Relaxed structures: amorphous SiO2/HfO2 with an oxide layer of 50% Eu and 50% Gd

Each slab has the added oxide between SiO2 below and HfO2 above. Learned potentials melted, quenched and relaxed it. DFT then relaxed only its middle, for up to 12 steps.

A slab (Eu4Gd4Hf24O108Si24), relaxed in r2SCAN:
164
Lattice="10.5 0 0 0 10.5 0 0 0 29" pbc="T T F"
O 4.016 4.548 5.198
O 1.372 5.433 5.317
O 9.2 5.596 5.27
O 5.059 8.904 5.278
O 6.581 5.103 5.404
O 3.246 7.139 5.377
O 7.426 7.683 5.443
O 7.062 10.428 5.516
O 5.934 2.507 5.561
O 8.515 2.015 5.665
O 2.529 9.743 5.656
O 0.161 3.307 5.838
Si 2.9 5.617 5.785
Si 5.436 4.038 5.869
Si 7.759 6.128 5.852
Si 3.629 8.592 5.949
Si 6.535 8.962 5.944
O 0.315 0.647 5.967
Si 0.003 4.905 5.991
Si 7.073 1.446 6.095
Si 9.963 1.967 6.367
Si 1.467 10.311 6.74
O 2.956 5.472 7.41
O 5.168 4.098 7.484
O 7.894 6.068 7.463
O 0.84 8.974 7.459
O 10.377 5.223 7.59
O 3.792 8.636 7.585
O 6.391 8.9 7.583
O 7.075 1.338 7.714
O 2.117 0.875 7.814
O 5.305 6.587 7.944
O 9.82 1.981 7.987
Si 4.356 5.309 8.209
O 4.625 1.343 8.293
Si 5.158 8.145 8.326
Si 9.157 5.873 8.443
Si 3.18 1.287 8.942
Si 6.088 1.751 8.905
Si 0.396 8.595 8.949
O 9.83 7.332 9.003
O 6.532 3.273 9.256
O 10.385 10.083 9.435
Si 10.134 1.219 9.47
O 3.12 2.711 9.707
O 8.645 4.882 9.66
O 3.92 5.342 9.743
O 1.814 8.194 9.724
O 4.656 8.454 9.848
O 3.074 0.107 10.029
O 0.794 2.144 10.08
O 6.323 0.98 10.324
Si 7.306 4.175 10.319
Si 3.178 9.05 10.306
O 9.149 1.247 10.777
Si 1.999 2.844 10.879
O 6.431 5.359 10.943
Eu 2.769 6.308 11.389
O 7.398 3.107 11.604
O 1.724 4.263 11.566
Si 6.608 1.614 11.801
O 2.997 8.707 11.837
O 2.422 1.846 12.102
Si 9.327 1.054 12.426
O 5.156 1.661 12.526
Si 5.957 5.679 12.467
O 4.549 6.356 12.533
O 7.69 0.858 12.761
O 10.252 10.386 13.065
Si 3.651 1.665 13.177
O 7.185 6.357 13.236
O 9.788 2.387 13.293
O 5.833 4.241 13.425
O 1.972 6.964 13.554
Eu 1.783 9.396 13.568
O 9.969 5.212 13.71
O 3.514 3.174 13.91
Gd 1.154 3.942 13.85
Gd 8.179 4.08 13.859
O 3.269 0.432 14.094
Si 4.747 3.977 14.647
O 4.338 5.43 15.178
Hf 2.842 6.802 15.329
Gd 6.474 7.055 15.252
Eu 9.948 6.627 15.431
O 4.433 8.068 15.388
Gd 9.721 1.298 15.618
O 8.219 2.783 15.646
O 1.217 8.366 15.62
O 1.458 5.258 15.725
O 8.005 5.389 15.697
O 8.274 8.365 15.66
O 0.885 2.635 15.77
O 5.221 3.102 15.883
Hf 8.114 3.983 17.299
Hf 1.063 3.788 17.448
O 9.944 5.07 17.405
O 2.743 7.296 17.359
O 6.538 7.632 17.444
O 10.013 10.282 17.372
O 6.327 5.083 17.536
Eu 4.624 8.843 17.498
O 2.717 10.092 17.511
O 6.57 10.237 17.452
O 9.937 7.671 17.557
Hf 8.162 8.851 17.619
O 3.007 4.433 17.723
Hf 1.195 8.72 17.709
Hf 4.92 3.662 17.812
O 9.588 2.514 17.86
O 6.81 2.67 18.284
O 4.443 1.917 18.611
O 1.426 2.089 18.68
Hf 6.324 0.895 19.014
Hf 10.077 0.974 19.024
Hf 2.881 0.784 19.074
Hf 2.927 6.099 19.05
Hf 9.91 6.298 19.104
Hf 6.439 6.363 19.089
O 4.608 7.282 19.161
O 1.234 7.387 19.291
O 8.181 7.544 19.291
O 1.087 4.854 19.45
O 8.217 4.945 19.43
O 8.242 10.475 19.43
O 1.1 10.112 19.526
O 4.686 10.142 19.548
O 4.734 4.807 19.57
O 2.926 0.822 21.172
O 6.429 0.821 21.169
O 9.925 0.821 21.174
O 2.927 6.07 21.16
O 6.429 6.071 21.159
O 9.927 6.07 21.158
O 2.927 3.541 21.359
O 6.425 3.542 21.36
O 9.925 3.542 21.36
O 2.927 8.796 21.364
O 6.426 8.794 21.363
O 9.927 8.795 21.364
Hf 1.177 4.656 21.641
Hf 4.676 4.655 21.643
Hf 8.175 4.657 21.641
Hf 1.177 9.909 21.656
Hf 4.677 9.908 21.654
Hf 8.176 9.909 21.655
Hf 2.926 7.317 22.746
Hf 6.426 7.317 22.746
Hf 9.926 7.316 22.746
Hf 2.926 2.072 22.754
Hf 6.426 2.07 22.753
Hf 9.925 2.074 22.755
O 1.177 0.776 23.131
O 4.68 0.774 23.128
O 8.174 0.775 23.13
O 1.176 6.021 23.116
O 4.677 6.021 23.116
O 8.179 6.022 23.116
O 1.176 3.218 23.171
O 4.675 3.216 23.174
O 8.174 3.218 23.172
O 1.176 8.462 23.175
O 4.675 8.462 23.176
O 8.174 8.462 23.174

A slab (Eu4Gd4Hf24O108Si24), relaxed in r2SCAN:
164
Lattice="10.5 0 0 0 10.5 0 0 0 29" pbc="T T F"
O 6.726 3.791 5.211
O 4.233 2.712 5.281
O 1.91 1.123 5.671
O 9.252 4.657 5.707
Si 5.255 3.833 5.896
O 4.84 5.424 5.875
O 0.233 6.815 6.024
O 0.331 9.541 6.046
Si 3.357 1.663 6.197
Si 7.985 3.82 6.239
O 4.16 0.255 6.425
O 8.543 8.26 6.5
O 8.288 2.269 6.558
Si 10.364 5.351 6.663
Si 10.164 8.204 6.659
Si 1.011 0.326 6.772
O 1.026 4.237 6.806
O 6.202 9.382 6.899
O 4.175 7.852 7.031
Si 4.406 6.244 7.241
Si 4.647 9.438 7.278
O 10.489 1.35 7.478
O 2.946 2.609 7.478
O 5.408 3.419 7.493
O 7.623 4.59 7.629
O 3.037 5.492 7.631
Si 7.622 9.087 7.553
Si 8.918 1.454 7.796
Si 2.288 4.052 7.807
O 8.337 10.475 7.889
O 1.908 10.267 7.996
O 9.9 5.67 8.195
O 10.433 8.205 8.273
O 5.475 5.844 8.449
Si 6.268 4.406 8.482
O 4.267 9.809 8.819
O 7.386 8.302 8.938
O 8.599 2.178 9.193
Si 10.288 6.881 9.201
O 1.714 3.874 9.316
Si 2.795 10.151 9.398
O 6.696 3.908 9.928
O 1.006 6.257 10.141
O 6.088 1.465 10.208
O 3.274 0.954 10.284
Si 7.39 2.459 10.265
O 9.243 7.289 10.356
O 2.194 9.026 10.356
Si 7.827 8.087 10.475
Si 1.103 4.634 10.577
Si 4.62 1.579 10.97
O 4.237 3.171 11.009
O 6.77 7.039 11.088
O 10.265 4.043 11.208
O 7.778 9.499 11.307
O 4.494 5.771 11.519
O 8.098 2.597 11.698
O 2.225 4.782 11.737
Eu 2.435 7.456 11.793
Si 3.797 4.361 11.973
Si 5.609 6.829 12.149
O 4.562 8.098 12.235
Si 9.254 3.521 12.421
O 4.876 1.046 12.476
Si 8.164 9.501 12.928
O 8.908 8.105 13.035
O 8.606 4.707 13.24
O 9.127 0.207 13.395
O 10.08 2.555 13.455
O 4.098 4.09 13.507
O 6.157 6.396 13.598
O 2.033 8.899 13.724
Eu 4.459 9.698 13.769
O 6.838 9.658 13.922
O 2.488 6.429 14.04
Si 9.243 1.49 14.391
Eu 8.659 6.533 14.437
Eu 5.007 2.239 14.508
O 3.266 0.909 14.698
O 7.789 2.106 14.799
Si 1.708 7.636 14.775
Gd 4.474 5.889 14.993
O 0.167 7.462 15.164
O 5.105 8.317 15.567
O 10.132 1.044 15.704
Gd 1.673 10.469 15.675
O 5.237 4.045 15.883
O 5.576 0.706 16.097
O 8.01 7.917 16.07
O 2.405 8.199 16.135
Hf 6.846 9.494 16.053
Gd 7.475 3.766 16.25
O 9.151 5.159 16.468
O 3.903 6.17 17.211
Gd 9.898 7.896 17.387
Hf 4.087 8.216 17.363
O 3.226 10.126 17.485
O 8.266 10.129 17.476
O 6.479 5.615 17.614
O 8.751 2.707 17.747
O 0.585 9.852 17.7
O 0.777 2.668 17.844
O 3.615 2.678 17.775
O 6.155 2.728 17.904
O 0.712 6.092 17.87
O 5.775 9.396 17.885
Hf 4.738 1.009 18.038
Hf 4.783 4.431 18.021
Hf 9.825 0.984 18.053
Hf 10.098 4.367 18.077
O 8.388 7.835 19.023
O 3.122 8.006 19.129
Hf 2.174 2.726 19.32
O 3.183 4.611 19.323
Hf 7.253 9.566 19.327
Hf 1.95 9.779 19.311
Hf 7.434 2.688 19.42
O 8.511 4.584 19.363
Hf 7.191 6.227 19.353
Hf 1.978 6.298 19.378
O 3.208 0.94 19.574
O 8.488 0.919 19.593
O 0.65 0.932 19.747
O 5.958 0.889 19.71
O 0.731 4.415 19.833
O 5.896 4.443 19.826
O 0.721 8.003 19.802
O 6.009 7.87 19.866
O 1.846 2.697 21.441
O 7.096 2.699 21.44
O 1.843 6.187 21.442
O 7.095 6.189 21.442
O 1.842 9.688 21.438
O 7.091 9.693 21.437
O 4.568 2.69 21.641
O 9.817 2.691 21.635
O 4.566 6.187 21.642
O 9.816 6.19 21.638
O 4.563 9.685 21.635
O 9.815 9.691 21.629
Hf 0.429 0.941 21.921
Hf 5.677 0.937 21.922
Hf 0.432 4.44 21.925
Hf 5.683 4.439 21.929
Hf 0.428 7.94 21.921
Hf 5.678 7.937 21.924
Hf 3.093 2.687 23.028
Hf 8.344 2.689 23.025
Hf 3.092 6.185 23.03
Hf 8.344 6.19 23.027
Hf 3.091 9.683 23.026
Hf 8.343 9.69 23.021
O 1.795 0.941 23.395
O 4.236 0.932 23.448
O 7.046 0.943 23.394
O 9.488 0.937 23.446
O 1.799 4.44 23.403
O 7.05 4.443 23.404
O 9.491 4.438 23.448
O 1.795 7.937 23.397
O 7.047 7.944 23.396
O 9.488 7.943 23.447
O 4.241 4.435 23.454
O 4.237 7.937 23.452

A slab (Eu4Gd4Hf24O108Si24), relaxed in r2SCAN:
164
Lattice="10.5 0 0 0 10.5 0 0 0 30" pbc="T T F"
O 2.177 1.953 5.285
O 4.917 3.121 5.547
O 10.025 1.533 5.703
O 7.594 2.522 5.8
O 1.139 9.95 5.805
O 7.888 10.375 5.932
Si 1.027 1.058 6.064
Si 3.613 2.255 6.058
O 4.228 0.771 6.232
Si 8.544 1.323 6.348
O 7.317 7.693 6.329
Si 6.32 3.353 6.384
O 6.665 4.953 6.392
O 0.892 7.412 6.544
O 9.104 5.886 6.665
O 3.289 8.769 6.683
O 0.946 4.78 6.886
Si 1.653 8.799 6.852
Si 7.343 9.203 6.932
Si 7.544 6.204 6.972
Si 0.102 6.146 7.194
Si 4.272 9.977 7.202
O 5.803 9.532 7.324
O 3.107 3.1 7.358
O 1.308 1.248 7.669
O 6.145 2.661 7.863
Si 2.081 4.221 7.894
O 8.712 1.345 7.993
O 3.034 5.487 8.249
O 8.376 9.32 8.212
O 1.35 9.315 8.394
O 3.615 0.023 8.587
O 7.179 6.339 8.551
Si 2.012 0.276 8.78
O 10.498 6.438 8.773
Si 8.544 0.18 9.116
O 1.03 3.949 9.172
Si 6.222 2.214 9.437
O 7.029 0.739 9.627
Si 0.103 5.153 9.802
O 5.043 5.856 9.773
Si 3.487 5.584 9.861
Si 6.418 6.628 9.93
O 4.798 1.825 10.061
O 2.132 1.001 10.229
O 9.227 4.42 10.172
O 6.344 8.164 10.272
O 9.39 0.042 10.44
O 6.973 3.259 10.419
O 2.817 6.934 10.585
O 3.063 4.314 10.702
Si 3.629 1.103 10.979
Si 7.896 4.409 11.105
O 7.222 5.856 11.092
O 0.71 5.575 11.266
Gd 6.253 9.902 11.371
O 4.161 10.186 11.507
Si 1.903 6.585 11.871
Si 9.482 0.457 12.074
Gd 1.441 3.342 12.112
O 0.029 1.608 12.243
O 3.423 2.095 12.221
O 7.912 0.896 12.502
O 1.134 7.863 12.486
O 8.279 4.252 12.677
O 9.618 9.476 12.753
O 2.696 5.828 13.061
O 9.267 6.78 13.094
Si 10.238 8.085 13.318
O 6.234 9.909 13.618
Si 9.177 5.237 13.674
O 0.09 4.533 13.868
Si 7.094 0.738 13.988
O 2.312 3.374 14.046
Hf 3.883 2.282 14.197
O 4.725 4.302 14.248
O 3.013 0.472 14.328
O 6.046 1.968 14.288
Si 3.777 5.661 14.319
O 4.703 6.961 14.341
Eu 4.292 9.105 14.485
O 0.008 8.209 14.892
O 8.178 0.621 15.141
O 8.356 5.26 15.109
O 0.415 1.677 15.452
Eu 6.488 3.974 15.627
Gd 1.261 3.975 15.815
O 2.998 5.542 15.752
Hf 1.958 0.557 16.036
O 2.466 8.979 16.035
O 3.158 2.243 16.25
O 4.94 9.854 16.391
Hf 9.297 1.245 16.638
O 0.282 6.002 16.588
Hf 0.753 8.088 16.706
O 0.277 10.094 17.015
O 7.718 2.655 17.109
Hf 8.842 6.008 17.057
O 6.992 5.362 17.375
O 5.156 3.886 17.714
O 0.041 2.545 17.774
Gd 3.87 5.748 17.869
Hf 3.954 9.25 17.911
O 9.266 7.702 17.979
O 2.611 0.329 18.1
O 2.272 7.622 18.106
O 2.141 4.361 18.151
O 8.724 0.251 18.312
O 5.123 7.554 18.359
Eu 3.674 2.357 18.538
O 9.111 4.75 18.572
Hf 7.193 3.749 18.723
Hf 0.457 3.975 19.093
O 5.522 10.066 19.082
Eu 0.431 0.529 19.267
Hf 7.201 0.572 19.529
O 5.837 2.252 19.575
O 8.617 2.367 19.725
O 1.722 2.386 19.77
Hf 9.066 7.746 20.026
Hf 2.049 7.692 20.116
Hf 5.69 8.16 20.145
O 0.29 8.88 20.064
O 0.243 6.205 20.247
O 3.637 8.843 20.175
O 3.453 6.157 20.261
O 7.224 6.555 20.29
O 7.574 9.143 20.263
O 3.745 3.762 21.145
O 7.157 3.885 21.088
O 0.184 3.782 21.177
O 0.085 1.24 21.473
O 7.191 1.227 21.492
O 3.715 1.359 21.497
Hf 5.421 2.746 21.662
Hf 2.048 2.756 21.731
Hf 8.923 2.75 21.677
O 1.929 7.185 22.045
O 5.431 7.184 22.04
O 8.943 7.181 22.044
Hf 0.201 5.647 22.244
Hf 7.205 5.648 22.242
Hf 3.7 5.65 22.242
O 1.949 4.662 22.741
O 5.451 4.664 22.739
O 8.949 4.658 22.749
O 1.934 9.755 22.722
O 5.439 9.757 22.71
O 8.934 9.751 22.725
Hf 0.179 0.354 23.269
Hf 3.681 0.356 23.259
Hf 7.182 0.355 23.27
O 1.939 1.692 23.424
O 5.438 1.692 23.426
O 8.94 1.688 23.442
Hf 5.437 8.092 23.845
Hf 1.936 8.087 23.851
Hf 8.94 8.084 23.852
O 0.191 6.833 23.989
O 3.69 6.837 23.983
O 7.19 6.839 23.98
O 0.186 9.274 24.57
O 3.692 9.278 24.562
O 7.18 9.277 24.571

A slab (Eu4Gd4Hf24O108Si24), relaxed in r2SCAN:
164
Lattice="10.5 0 0 0 10.5 0 0 0 29" pbc="T T F"
O 7.251 0.693 5.124
O 4.544 0.043 5.208
O 0.292 7.362 5.155
O 9.718 9.804 5.24
O 3.735 7.748 5.349
O 1.915 9.595 5.28
O 5.562 2.706 5.598
O 0.119 4.393 5.573
Si 0.486 8.895 5.725
Si 3.477 9.357 5.73
Si 5.759 1.071 5.761
Si 8.717 0.44 5.856
O 9.642 1.796 5.855
O 4.323 5.068 5.855
Si 0.344 5.976 6.052
Si 3.5 6.407 6.311
Si 5.507 4.121 6.47
O 1.92 6.02 6.529
Si 10.071 3.192 6.567
O 6.832 5.11 6.602
O 9.479 6.137 6.981
O 8.721 3.647 7.332
O 8.28 10.356 7.328
O 5.866 0.78 7.358
O 0.529 8.757 7.359
O 3.595 9.379 7.359
Si 8.234 5.179 7.469
O 4.152 6.838 7.738
O 6.113 8.684 7.744
O 0.654 3.058 7.783
O 5.189 3.599 7.978
Si 6.819 10.139 8.011
Si 4.563 8.34 8.163
O 0.574 0.648 8.355
O 2.934 2.191 8.59
Si 0.458 9.596 8.731
Si 1.322 2.039 8.829
O 7.938 5.624 8.963
Si 4.269 2.944 9.143
O 9.686 8.991 9.562
O 6.919 10.46 9.599
O 4.213 8.448 9.726
O 1.746 9.367 9.718
O 5.116 1.851 9.953
O 3.898 4.176 10.156
O 1.055 2.31 10.39
Si 7.514 5.858 10.474
O 5.878 5.968 10.545
O 2.169 6.888 10.506
Si 2.732 8.389 10.518
Si 6.223 0.96 10.729
O 10.172 6.637 10.854
O 7.829 7.45 10.855
Si 9.393 8.081 10.894
Si 4.792 4.937 11.28
O 7.314 1.967 11.427
O 7.984 4.647 11.43
O 1.294 4.633 11.608
Si 1.087 6.222 11.552
Eu 5.534 8.216 11.741
O 5.476 10.472 11.742
Si 1.088 3.025 11.876
O 3.217 8.873 11.96
O 5.637 3.816 12.072
Si 7.221 3.4 12.237
O 9.704 8.856 12.225
O 4.078 5.962 12.28
O 2.404 2.55 12.751
O 10.32 2.661 12.754
Gd 3.192 0.434 12.922
O 1.259 6.789 13.062
O 6.266 8.183 13.655
O 7.599 3.358 13.787
O 1.285 10.431 14.042
Gd 2.967 5.402 14.106
Eu 0.139 8.532 14.152
O 4.642 0.931 14.344
Eu 0.523 1.994 14.752
O 8.5 8.787 14.903
O 4.664 4.216 14.953
Si 7.045 8.003 15.042
O 1.114 4.401 15.09
Gd 7.352 0.321 15.538
O 6.871 6.475 15.535
Hf 4.275 2.391 15.572
Eu 7.026 4.256 15.694
O 9.947 6.495 15.879
O 2.12 6.672 15.898
O 9.238 1.461 16.021
O 2.41 1.956 16.037
Si 0.829 5.658 16.041
O 6.158 2.096 16.179
O 6.355 8.917 16.214
O 4.252 3.064 17.703
O 0.802 5.459 17.698
O 7.791 5.521 17.721
O 3.936 8.347 17.698
O 0.758 0.417 17.849
O 7.537 0.446 17.823
O 0.578 2.891 17.817
O 4.095 5.767 17.845
Gd 5.923 7.155 17.767
O 4.207 0.614 17.883
O 7.727 2.989 17.861
Hf 9.434 6.754 17.908
Hf 9.435 1.704 18.063
Hf 2.381 1.78 18.07
Hf 5.912 1.848 18.25
Hf 2.497 7.065 18.157
O 0.519 8.036 18.201
O 8.229 8.186 18.371
Hf 4.205 4.455 19.328
Hf 4.147 9.63 19.279
Hf 0.675 4.231 19.392
Hf 7.68 4.363 19.391
Hf 0.827 9.665 19.372
Hf 7.518 9.702 19.406
O 2.457 3.236 19.512
O 5.864 8.586 19.451
O 5.919 3.263 19.645
O 9.429 0.237 19.721
O 9.431 3.152 19.666
O 9.519 5.766 19.726
O 2.48 8.483 19.678
O 2.42 0.503 19.797
O 5.98 5.735 19.789
O 2.393 5.76 19.802
O 5.936 0.555 19.858
O 0.693 4.59 21.469
O 4.192 4.588 21.467
O 7.689 4.59 21.47
O 0.694 9.84 21.466
O 4.191 9.837 21.468
O 7.69 9.84 21.465
O 0.693 1.867 21.662
O 4.191 1.863 21.662
O 7.691 1.866 21.661
O 0.691 7.115 21.66
O 4.191 7.112 21.662
O 7.691 7.114 21.661
Hf 9.441 0.752 21.949
Hf 2.441 0.749 21.953
Hf 5.941 0.749 21.952
Hf 2.44 5.999 21.95
Hf 5.94 5.999 21.953
Hf 9.44 6 21.953
Hf 0.692 8.585 23.049
Hf 7.692 8.585 23.049
Hf 0.693 3.335 23.053
Hf 4.192 3.334 23.051
Hf 7.692 3.335 23.052
Hf 4.192 8.583 23.051
O 2.442 4.626 23.424
O 5.939 4.626 23.425
O 9.441 4.628 23.426
O 2.441 9.876 23.425
O 5.942 9.876 23.424
O 9.441 9.878 23.418
O 2.442 2.185 23.48
O 5.942 2.185 23.478
O 9.441 2.187 23.477
O 2.44 7.434 23.475
O 5.941 7.435 23.478
O 9.441 7.438 23.477

A slab (Eu4Gd4Hf24O108Si24), relaxed in r2SCAN:
164
Lattice="10.5 0 0 0 10.5 0 0 0 29" pbc="T T F"
O 6.674 5.241 5.079
O 9.338 4.465 5.22
O 5.724 2.921 5.323
O 8.583 6.984 5.309
O 5.652 0.36 5.453
O 3.814 4.537 5.534
O 7.84 9.416 5.547
O 0.932 2.723 5.596
O 0.122 8.522 5.551
Si 8.158 5.497 5.709
O 5.369 8.294 5.699
O 1.144 0.239 5.794
Si 5.435 4.437 5.778
O 3.397 1.702 5.886
O 3.029 6.829 5.915
Si 9.041 8.372 5.965
Si 5.002 1.686 6.069
Si 6.322 9.556 6.113
Si 0.051 3.935 6.174
Si 1.845 1.586 6.296
O 1.177 5.092 6.396
O 2.973 9.179 6.44
Si 1.333 9.261 6.397
Si 2.759 5.348 6.497
Si 4.019 7.942 6.531
O 5.596 4.886 7.34
O 8.157 5.403 7.336
O 5.412 1.902 7.615
O 9.838 3.473 7.568
O 8.956 8.503 7.587
O 6.14 9.698 7.731
O 1.737 1.59 7.916
O 4.577 7.365 7.968
O 0.969 8.95 7.954
O 3.217 5.222 8.08
Si 8.679 4.283 8.387
Si 4.744 5.787 8.393
O 9.903 0.354 8.649
Si 9.995 9.21 8.599
O 7.448 3.324 8.845
Si 6.256 2.252 8.951
Si 0.771 1.163 9.163
Si 5.736 10.073 9.26
O 4.193 0.094 9.369
O 6.724 0.843 9.584
O 9.054 5.103 9.729
O 5.156 5.577 9.897
O 5.344 3.016 10.037
O 9.9 8.466 10.026
O 1.684 0.213 10.12
O 0.305 2.4 10.116
O 5.875 8.976 10.395
O 7.238 6.981 10.581
Si 3.229 0.278 10.674
Si 5.576 4.364 10.869
Si 8.191 5.745 10.944
O 3.451 1.761 11.333
O 7.055 4.657 11.521
Si 6.221 7.875 11.531
Si 10.195 7.941 11.518
Si 0.358 2.739 11.707
O 3.512 9.74 11.829
O 9.309 6.551 11.869
O 1.146 7.392 11.884
O 1.797 3.533 12.086
O 4.483 4.169 12.072
O 9.807 3.788 12.245
O 4.974 7.037 12.173
Si 3.33 2.988 12.35
O 9.8 9.229 12.495
O 0.377 1.331 12.572
O 7.021 8.477 12.792
Eu 2.978 8.021 13.002
Eu 0.546 5.407 13.297
Si 0.077 10.42 13.347
O 2.719 5.819 13.697
O 1.504 9.834 13.829
O 3.586 2.685 13.897
Gd 4.736 5.513 14.067
Gd 8.314 8.542 14.422
O 9.911 7.095 14.478
O 9.554 0.247 14.579
Eu 2.816 0.817 14.841
O 4.562 7.68 14.84
O 5.01 0.353 15.219
O 10.232 4.405 15.223
O 7.671 6.302 15.828
Eu 9.765 2.304 15.852
O 5.425 4.329 15.943
Hf 5.029 9.049 16.058
Hf 9.871 6.122 16.193
O 7.084 9.168 16.247
O 1.664 2.078 16.321
O 7.732 3.019 16.269
Gd 5.802 2.099 16.394
O 1.258 6.446 16.378
O 3.01 9.646 16.409
Hf 7.051 4.911 16.98
O 9.368 0.806 17.686
O 8.996 4.885 17.747
O 9.417 8.039 17.673
O 3.989 1.224 17.881
Gd 2.559 6.499 17.932
O 4.39 8.177 17.887
Hf 8.097 9.653 17.931
Hf 2.371 2.564 18.081
O 3.322 4.352 18.084
O 6.555 0.551 18.16
Hf 2.865 9.827 18.353
O 6.052 5.873 18.632
O 5.972 3.068 18.678
O 0.605 3.083 18.777
O 1.624 8.43 18.898
O 1.618 0.774 18.987
O 0.805 5.989 19.203
O 7.036 8.646 19.247
Hf 10.189 1.202 19.447
Hf 5.27 1.226 19.475
Hf 4.773 4.463 19.476
Hf 9.883 4.585 19.482
Hf 5.423 7.713 19.53
Hf 10.278 7.796 19.462
O 4.222 9.835 19.909
O 9.39 9.789 19.871
O 3.782 2.683 20.036
O 3.907 6.288 20.029
O 8.999 2.745 20.061
O 8.97 6.328 20.095
O 5.085 1.004 21.634
O 10.336 1.012 21.639
O 5.079 4.507 21.629
O 10.33 4.521 21.636
O 5.087 8.002 21.637
O 10.338 8.027 21.646
O 2.555 1.011 21.831
O 7.806 1.011 21.835
O 2.55 4.51 21.822
O 7.802 4.517 21.829
O 2.556 8.013 21.834
O 7.808 8.015 21.841
Hf 3.666 2.761 22.111
Hf 8.915 2.766 22.116
Hf 3.67 6.26 22.112
Hf 8.92 6.265 22.125
Hf 3.671 9.761 22.118
Hf 8.924 9.766 22.13
Hf 1.083 1.014 23.224
Hf 6.332 1.009 23.222
Hf 1.082 4.514 23.219
Hf 6.328 4.51 23.217
Hf 1.088 8.015 23.229
Hf 6.333 8.008 23.226
O 2.226 2.765 23.641
O 5.031 2.76 23.588
O 7.473 2.762 23.641
O 10.282 2.773 23.59
O 2.232 6.26 23.64
O 5.035 6.253 23.591
O 7.478 6.258 23.65
O 10.289 6.269 23.599
O 2.231 9.766 23.646
O 5.036 9.757 23.595
O 10.288 9.773 23.61
O 7.478 9.762 23.652

A slab (Eu4Gd4Hf24O108Si24), relaxed in r2SCAN:
164
Lattice="10.5 0 0 0 10.5 0 0 0 29" pbc="T T F"
O 9.456 5.36 5.099
O 6.75 5.894 5.121
O 4.896 7.964 5.095
O 4.37 0.25 5.395
O 0.571 7.324 5.395
O 1.628 4.806 5.481
O 2.514 9.02 5.497
O 4.18 5.397 5.553
Si 5.356 6.507 5.714
O 3.513 2.834 5.84
Si 0.357 5.767 5.834
Si 4.083 9.208 5.819
O 0.042 10.028 5.849
O 6.089 2.103 5.862
Si 8.049 5.33 5.926
Si 1.043 8.726 6.056
Si 4.574 1.642 6.213
Si 3.06 4.377 6.154
O 7.927 3.803 6.434
O 8.487 1.21 6.631
Si 7.349 2.369 6.843
Si 9.803 0.37 7.053
O 8.207 6.273 7.246
O 5.62 6.753 7.297
O 4.476 9.098 7.4
O 0.142 5.611 7.455
O 1.114 8.47 7.648
O 4.504 1.344 7.818
O 0.369 1.413 7.758
O 2.906 4.525 7.777
Si 4.758 7.742 8.234
O 9.441 9.755 8.182
O 6.78 2.412 8.379
Si 9.351 6.058 8.36
O 3.315 7.041 8.4
Si 0.017 8.71 8.806
Si 3.201 5.56 8.989
Si 5.472 1.754 9.086
O 9.589 7.428 9.13
Si 0.566 1.893 9.312
O 8.817 4.984 9.429
O 5.413 8.208 9.597
O 1.949 2.687 9.685
O 4.575 5.322 9.748
O 9.672 2.575 9.752
O 4.591 2.809 9.962
O 1.993 5.607 10.121
O 0.94 8.648 10.128
O 0.81 0.638 10.297
O 5.979 0.736 10.28
Si 9.005 3.832 10.542
Si 3.177 2.686 10.748
Si 1.095 9.831 11.153
O 7.666 3.646 11.449
O 8.288 0.516 11.539
Gd 4.687 8.224 11.53
O 10.187 4.242 11.585
Eu 5.632 4.873 11.563
O 3.47 1.448 11.736
Si 2.425 5.497 11.689
Si 6.646 0.519 11.773
O 3.039 3.939 11.784
O 2.535 9.659 11.89
O 3.667 6.371 12.189
O 6.223 6.836 12.223
O 0.026 9.826 12.326
O 6.255 9.562 12.402
O 1.225 5.84 12.732
Si 9.277 0.216 12.777
Si 10.213 5.289 12.834
Si 2.933 0.444 12.897
O 9.113 6.411 12.918
O 6.375 1.556 13.018
Eu 7.591 7.777 13.546
O 1.682 1.172 13.563
O 9.555 1.585 13.628
Eu 7.755 3.214 13.926
O 5.699 4.214 13.85
O 8.695 9.72 13.893
O 3.95 10.34 13.94
O 9.973 4.241 14.091
Hf 0.779 2.726 14.392
O 2.354 3.812 14.616
Eu 5.647 0.576 15.056
Hf 4.184 4.247 15.094
O 7.535 1.698 15.634
O 7.666 6.879 15.643
Gd 9.119 0.264 15.792
O 7.065 9.54 15.883
O 0.297 2.038 16.14
O 4.537 2.519 16.079
O 7.742 4.159 16.249
O 4.136 5.808 16.187
Si 7.747 5.665 16.695
Hf 7.264 8.253 17.3
O 9.308 9.008 17.436
Gd 3.62 7.349 17.614
O 6.459 6.096 17.664
O 9.042 6.199 17.679
O 1.856 8.762 17.732
O 5.484 0.76 17.756
Gd 7.144 2.353 17.802
O 1.61 6.186 17.79
O 5.396 8.633 17.77
O 2.171 0.895 17.862
O 9.189 1.232 17.958
Hf 3.898 2.072 17.998
Hf 0.601 2.191 18.139
Hf 0.25 7.724 18.182
O 2.366 3.4 18.313
O 5.178 3.45 18.631
O 0.066 3.899 19.112
O 7.408 9.116 19.184
O 7.576 3.943 19.26
Hf 1.895 5.041 19.312
Hf 5.838 5.136 19.388
Hf 2.114 10.048 19.403
Hf 5.503 10.029 19.379
Hf 9.024 10.326 19.414
Hf 9.041 5.176 19.491
O 3.861 5.931 19.55
O 3.766 8.971 19.637
O 0.233 9.054 19.668
O 3.88 1.049 19.84
O 7.354 1.039 19.881
O 0.433 1.093 19.859
O 0.283 6.396 19.883
O 7.416 6.372 19.987
O 2.112 5.145 21.506
O 5.619 5.145 21.508
O 9.113 5.142 21.51
O 2.112 10.394 21.506
O 5.622 10.394 21.508
O 9.113 10.393 21.511
O 2.111 2.418 21.699
O 5.614 2.42 21.701
O 9.111 2.417 21.707
O 2.114 7.669 21.698
O 5.616 7.669 21.702
O 9.114 7.668 21.704
Hf 0.361 1.303 21.993
Hf 3.864 1.305 21.99
Hf 7.362 1.302 21.995
Hf 0.363 6.554 21.992
Hf 3.864 6.555 21.99
Hf 7.365 6.553 21.994
Hf 2.113 3.889 23.088
Hf 5.614 3.889 23.09
Hf 9.112 3.888 23.093
Hf 2.115 9.139 23.089
Hf 5.617 9.139 23.091
Hf 9.115 9.138 23.093
O 0.364 2.74 23.518
O 3.861 2.741 23.514
O 7.36 2.738 23.521
O 0.362 5.181 23.464
O 3.862 5.181 23.46
O 7.363 5.179 23.467
O 0.366 7.99 23.516
O 3.864 7.991 23.515
O 7.365 7.988 23.52
O 0.364 10.431 23.465
O 3.865 10.431 23.459
O 7.364 10.429 23.469
